Relaxed structures: Fm-3m Au(110) on I41/amd ScVO4(101)

8 cells of Au(110) on 3 of ScVO4(101), with [1-10] along [1-1-1]; the film is strained by +0.9% and −3.9% in the plane and +2.4% along its normal. The learned potential PET-MAD placed the film on the substrate, for up to three pairs of terminations. DFT then relaxed up to 6 Å on each side of the interface, with the rest of the substrate held and the rest of the film rigid, and the same atoms of each slab alone.

The interface (Au64O96Sc24V24), relaxed in r2SCAN+rVV10:
208
Lattice="5.6838 0 0 -0.7455 16.3206 0 0 0 43.2" pbc="T T F"
O 5.568 2.417 7.017
O 3.918 4.631 7.02
O 1.531 7.858 7.017
O -0.12 10.071 7.02
O 3.177 13.298 7.017
O 1.526 15.511 7.02
Sc 1.305 0.971 7.262
Sc 2.951 6.411 7.262
Sc 4.597 11.851 7.262
O 1.236 5.14 7.531
O 2.882 10.58 7.531
O 4.528 16.02 7.531
O 2.872 2.129 7.715
O 4.518 7.569 7.715
O 0.48 13.009 7.715
V 4.252 3.157 7.785
V 0.215 8.597 7.785
V 1.861 14.038 7.785
V 1.338 5.213 9.177
V 2.984 10.653 9.177
V 4.63 16.093 9.177
O 1.099 0.815 9.268
O 2.745 6.256 9.268
O 4.391 11.696 9.268
O 4.392 3.26 9.516
O 0.354 8.7 9.516
O 2 14.141 9.516
O 3.98 0.384 9.931
O 1.516 3.7 9.929
O -0.058 5.824 9.931
O 3.162 9.14 9.929
O 1.588 11.264 9.931
O 4.808 14.58 9.929
Sc 2.608 1.938 10.242
Sc 4.255 7.378 10.242
Sc 0.217 12.819 10.242
Sc 5.363 3.982 11.344
Sc 1.326 9.422 11.344
Sc 2.972 14.862 11.344
O 2.27 0.042 11.715
O 0.699 2.161 11.715
O 3.916 5.482 11.715
O 2.345 7.601 11.715
O -0.122 10.922 11.715
O 3.991 13.041 11.715
O 3.551 2.635 11.945
O 5.197 8.075 11.945
O 1.159 13.516 11.945
O 1.179 5.093 12.432
O 2.825 10.534 12.432
O 4.471 15.974 12.432
V 0.901 0.668 12.498
V 2.547 6.109 12.498
V 4.193 11.549 12.498
V 3.743 2.778 13.633
V -0.295 8.218 13.633
V 1.351 13.658 13.633
O 5.111 3.793 13.699
O 1.073 9.233 13.699
O 2.719 14.673 13.699
O 1.092 0.811 14.186
O 2.739 6.251 14.186
O 4.385 11.691 14.186
O 3.934 1.29 14.444
O 2.374 3.392 14.444
O -0.103 6.731 14.444
O 4.021 8.832 14.444
O 1.543 12.171 14.444
O -0.017 14.272 14.444
Sc 0.901 4.887 14.768
Sc 2.547 10.327 14.768
Sc 4.193 15.767 14.768
Sc 2.096 1.556 15.903
Sc 3.743 6.996 15.903
Sc -0.295 12.436 15.903
O 0.623 3.051 16.227
O 4.747 5.152 16.227
O 2.269 8.491 16.227
O 0.709 10.593 16.227
O 3.915 13.931 16.227
O 2.355 16.033 16.227
O 0.259 0.192 16.485
O 1.905 5.632 16.485
O 3.551 11.072 16.485
O 3.57 2.65 16.972
V 4.938 3.665 17.038
O 5.216 8.09 16.972
V 0.901 9.105 17.038
O 1.179 13.53 16.972
V 2.547 14.546 17.038
V 0.45 0.334 18.173
O 1.818 1.35 18.239
V 2.096 5.774 18.173
O 3.465 6.79 18.239
V 3.743 11.215 18.173
O 5.111 12.23 18.239
O 5.12 3.802 18.729
O 1.064 9.225 18.736
O 2.713 14.669 18.736
O 4.755 0.947 18.948
O -0.111 15.156 18.95
O 2.296 4.287 18.957
O 0.722 6.385 18.972
O 3.92 9.714 18.957
O 2.364 11.826 18.952
Sc 3.305 2.449 19.312
Sc 4.946 7.887 19.331
Sc 0.909 13.338 19.327
Sc 0.423 4.54 20.424
Sc 2.055 9.97 20.396
Sc 3.696 15.403 20.42
O 1.474 2.742 20.731
O 0.654 11.494 20.747
O 4.752 13.61 20.744
O 3.063 0.629 20.761
O 4.694 6.079 20.781
O 3.11 8.187 20.791
O 4.287 3.192 21.072
O 0.245 8.627 21.11
O 1.857 14.081 21.108
O 0.272 0.19 21.394
O 1.931 5.648 21.445
O 3.547 11.064 21.406
V 1.657 1.238 21.512
V 4.941 12.102 21.513
V 3.311 6.686 21.571
V 4.472 3.302 22.771
O 0.18 4.32 22.819
V 0.384 8.742 22.817
V 2.043 14.185 22.817
O 1.74 9.777 22.933
O 3.451 15.174 22.857
O 1.74 1.339 23.164
O 3.409 6.751 23.241
O 5.048 12.177 23.167
Sc 0.025 0.056 23.464
O 4.718 1.822 23.534
Sc 1.701 5.448 23.534
Sc 3.322 10.902 23.473
O 2.294 12.68 23.545
O 3.147 4.021 23.564
O 0.696 7.234 23.593
O 4.703 9.391 23.569
O 0.74 14.937 23.63
Au 3.937 7.659 25.787
Au 4.147 3.547 25.913
Au 1.284 3.579 25.912
Au 1.108 7.651 25.869
Au 0.983 11.736 25.882
Au 0.821 15.769 25.951
Au 3.65 15.753 26.016
Au 3.841 11.761 26.068
Au -0.221 5.612 27.209
Au 2.636 5.619 27.186
Au -0.37 9.663 27.214
Au 2.467 9.669 27.208
Au 0 1.522 27.252
Au 2.831 1.522 27.263
Au 2.303 13.741 27.353
Au -0.51 13.756 27.361
Au 1.143 7.625 28.733
Au 3.987 7.63 28.721
Au 1.325 3.585 28.807
Au 4.163 3.573 28.779
Au 0.971 11.663 28.81
Au 0.778 15.833 28.83
Au 3.816 11.679 28.898
Au 3.614 15.808 28.879
Au -0.188 5.615 30.249
Au 2.661 5.618 30.242
Au 0.001 1.548 30.263
Au 2.844 1.545 30.273
Au -0.358 9.633 30.258
Au 2.48 9.625 30.255
Au 2.284 13.743 30.282
Au -0.54 13.759 30.284
Au 1.334 3.558 31.767
Au 4.176 3.558 31.767
Au 1.148 7.638 31.767
Au 3.99 7.638 31.767
Au 0.961 11.718 31.767
Au 3.803 11.718 31.767
Au 0.775 15.798 31.767
Au 3.617 15.798 31.767
Au 0.009 1.515 33.233
Au 2.851 1.515 33.233
Au -0.178 5.595 33.233
Au 2.664 5.595 33.233
Au -0.364 9.675 33.233
Au 2.478 9.675 33.233
Au -0.55 13.756 33.233
Au 2.291 13.756 33.233
Au 1.337 3.554 34.822
Au 4.179 3.554 34.822
Au 1.151 7.634 34.822
Au 3.993 7.634 34.822
Au 0.964 11.714 34.822
Au 3.806 11.714 34.822
Au 0.778 15.794 34.822
Au 3.62 15.794 34.822
Au 0.012 1.515 36.157
Au 2.854 1.515 36.157
Au -0.175 5.595 36.157
Au 2.667 5.595 36.157
Au -0.361 9.675 36.157
Au 2.481 9.675 36.157
Au -0.547 13.755 36.157
Au 2.295 13.755 36.157

The strained slab of Fm-3m Au(110) alone (Au64), relaxed in r2SCAN+rVV10:
64
Lattice="5.6838 0 0 -0.7455 16.3206 0 0 0 24" pbc="T T F"
Au 1.344 3.557 6.906
Au 4.186 3.557 6.906
Au 1.157 7.637 6.906
Au 3.999 7.637 6.906
Au 0.971 11.717 6.906
Au 3.813 11.717 6.906
Au 0.785 15.797 6.906
Au 3.627 15.797 6.906
Au 0.015 1.517 8.229
Au 2.857 1.517 8.229
Au -0.171 5.597 8.229
Au 2.671 5.597 8.229
Au -0.357 9.677 8.229
Au 2.485 9.677 8.229
Au -0.544 13.757 8.229
Au 2.298 13.757 8.229
Au 1.341 3.557 9.8
Au 4.183 3.557 9.8
Au 1.155 7.638 9.8
Au 3.997 7.638 9.8
Au 0.969 11.718 9.8
Au 3.811 11.718 9.8
Au 0.782 15.798 9.8
Au 3.624 15.798 9.8
Au 0.013 1.518 11.242
Au 2.855 1.518 11.242
Au -0.173 5.598 11.242
Au 2.668 5.598 11.242
Au -0.36 9.678 11.242
Au 2.482 9.678 11.242
Au -0.546 13.758 11.242
Au 2.296 13.758 11.242
Au 1.34 3.558 12.757
Au 4.182 3.558 12.757
Au 1.154 7.638 12.757
Au 3.996 7.638 12.757
Au 0.967 11.718 12.757
Au 3.809 11.718 12.757
Au 0.781 15.798 12.757
Au 3.623 15.798 12.757
Au 0.015 1.515 14.223
Au 2.857 1.515 14.223
Au -0.172 5.595 14.223
Au 2.67 5.595 14.223
Au -0.358 9.675 14.223
Au 2.484 9.675 14.223
Au -0.544 13.756 14.223
Au 2.297 13.756 14.223
Au 1.343 3.554 15.812
Au 4.185 3.554 15.812
Au 1.157 7.634 15.812
Au 3.999 7.634 15.812
Au 0.97 11.714 15.812
Au 3.812 11.714 15.812
Au 0.784 15.794 15.812
Au 3.626 15.794 15.812
Au 0.018 1.515 17.147
Au 2.86 1.515 17.147
Au -0.168 5.595 17.147
Au 2.674 5.595 17.147
Au -0.355 9.675 17.147
Au 2.487 9.675 17.147
Au -0.541 13.755 17.147
Au 2.301 13.755 17.147
